Relaxed surfaces of YNiBC (P4/nmm)

Miller indices refer to the conventional cell with roughly a = 3.5 Å, c = 7.5 Å. A slab's termination, or an adsorbate's site, needn't be the most stable one. Unless it was free, the lattice is the bulk crystal's, which may come from another functional.

A (001) slab (4 B, 4 C, 4 Ni and 4 Y atoms), relaxed in PBEsol:
16
Lattice="3.5451 0 0 0 3.5451 0 0 0 27.9413" pbc="T T F"
C 2.659 2.659 7.629
Y 0.886 0.886 7.751
B 2.659 2.659 9.125
Ni 2.659 0.886 10.216
Ni 0.886 2.659 10.216
B 0.886 0.886 11.311
Y 2.659 2.659 12.722
C 0.886 0.886 12.804
C 2.659 2.659 15.137
Y 0.886 0.886 15.219
B 2.659 2.659 16.63
Ni 2.659 0.886 17.726
Ni 0.886 2.659 17.726
B 0.886 0.886 18.816
Y 2.659 2.659 20.19
C 0.886 0.886 20.312

A (111) slab (10 B, 10 C, 10 Ni and 10 Y atoms), relaxed in PBEsol:
40
Lattice="5.0135 0 0 2.5067 7.8974 0 0 0 26.4998" pbc="T T F"
B 2.507 7.717 7.903
Y 2.507 1.116 8.123
C 5.013 1.253 8.059
Ni 3.743 6.289 8.6
Ni 6.284 6.289 8.6
C 2.507 3.403 8.817
Y 5.013 3.522 8.86
B 2.507 4.806 9.304
B 5.013 6.971 9.996
Y 5.013 0.379 10.506
C 2.507 0.485 10.511
Ni 3.757 5.484 10.888
Ni 6.27 5.484 10.888
C 5.013 2.682 11.198
Y 2.507 2.739 11.26
B 5.013 4.086 11.717
B 2.507 6.137 12.409
Y 5.013 7.471 12.848
C 2.507 7.555 12.891
Ni 3.763 4.715 13.25
Ni 6.264 4.715 13.25
C 2.507 1.875 13.609
Y 5.013 1.959 13.652
B 2.507 3.292 14.091
B 5.013 5.344 14.783
Y 2.507 6.69 15.24
C 5.013 6.747 15.302
Ni 1.256 3.945 15.612
Ni 3.757 3.945 15.612
C 5.013 1.047 15.989
Y 2.507 1.153 15.993
B 5.013 2.459 16.504
B 2.507 4.624 17.196
Y 5.013 5.908 17.64
C 2.507 6.026 17.682
Ni 1.27 3.14 17.9
Ni 3.743 3.14 17.9
C 2.507 0.279 18.441
Y 5.013 0.416 18.377
B 2.507 1.712 18.597

A (110) slab (20 B, 20 C, 20 Ni and 20 Y atoms), relaxed in PBEsol:
80
Lattice="5.0135 0 0 0 14.978 0 0 0 27.8337" pbc="T T F"
Ni 1.253 0 7.864
Ni 3.76 0 7.864
C 2.507 4.975 8.834
C 0 10.003 8.834
B 0 1.204 8.865
Y 2.507 2.535 8.88
C 0 2.688 8.882
Y 0 5.065 8.935
Y 2.507 9.913 8.935
C 2.507 12.29 8.882
Y 0 12.443 8.88
B 2.507 13.774 8.865
B 2.507 6.393 9.105
B 0 8.585 9.105
Ni 1.253 0 10.192
Ni 3.76 0 10.192
Ni 1.253 7.489 10.21
Ni 3.76 7.489 10.21
B 2.507 1.094 11.399
Y 0 2.506 11.388
C 2.507 2.594 11.359
C 0 4.909 11.388
Y 2.507 4.98 11.44
B 0 6.411 11.447
B 2.507 8.567 11.447
Y 0 9.998 11.44
C 2.507 10.069 11.388
C 0 12.384 11.359
Y 2.507 12.472 11.388
B 0 13.884 11.399
Ni 1.253 0 12.652
Ni 3.76 0 12.652
Ni 1.253 7.489 12.705
Ni 3.76 7.489 12.705
B 0 1.086 13.891
Y 2.507 2.497 13.905
C 0 2.583 13.9
C 2.507 4.906 13.933
Y 0 4.992 13.929
B 2.507 6.403 13.943
B 0 8.575 13.943
Y 2.507 9.986 13.929
C 0 10.072 13.933
C 2.507 12.395 13.9
Y 0 12.481 13.905
B 2.507 13.892 13.891
Ni 1.253 0 15.129
Ni 3.76 0 15.129
Ni 1.253 7.489 15.182
Ni 3.76 7.489 15.182
B 2.507 1.078 16.387
Y 0 2.509 16.394
C 2.507 2.58 16.446
Y 2.507 4.983 16.445
B 0 6.395 16.435
B 2.507 8.583 16.435
Y 0 9.995 16.445
C 0 12.398 16.446
Y 2.507 12.469 16.394
B 0 13.9 16.387
C 0 4.895 16.475
C 2.507 10.083 16.475
Ni 1.253 0 17.624
Ni 3.76 0 17.624
Ni 1.253 7.489 17.641
Ni 3.76 7.489 17.641
B 0 1.096 18.729
B 2.507 13.882 18.729
Y 2.507 2.424 18.899
Y 0 12.554 18.899
C 0 2.514 18.999
C 2.507 4.801 18.952
Y 0 4.954 18.954
B 2.507 6.285 18.968
B 0 8.693 18.968
Y 2.507 10.024 18.954
C 0 10.177 18.952
C 2.507 12.464 18.999
Ni 1.253 7.489 19.97
Ni 3.76 7.489 19.97
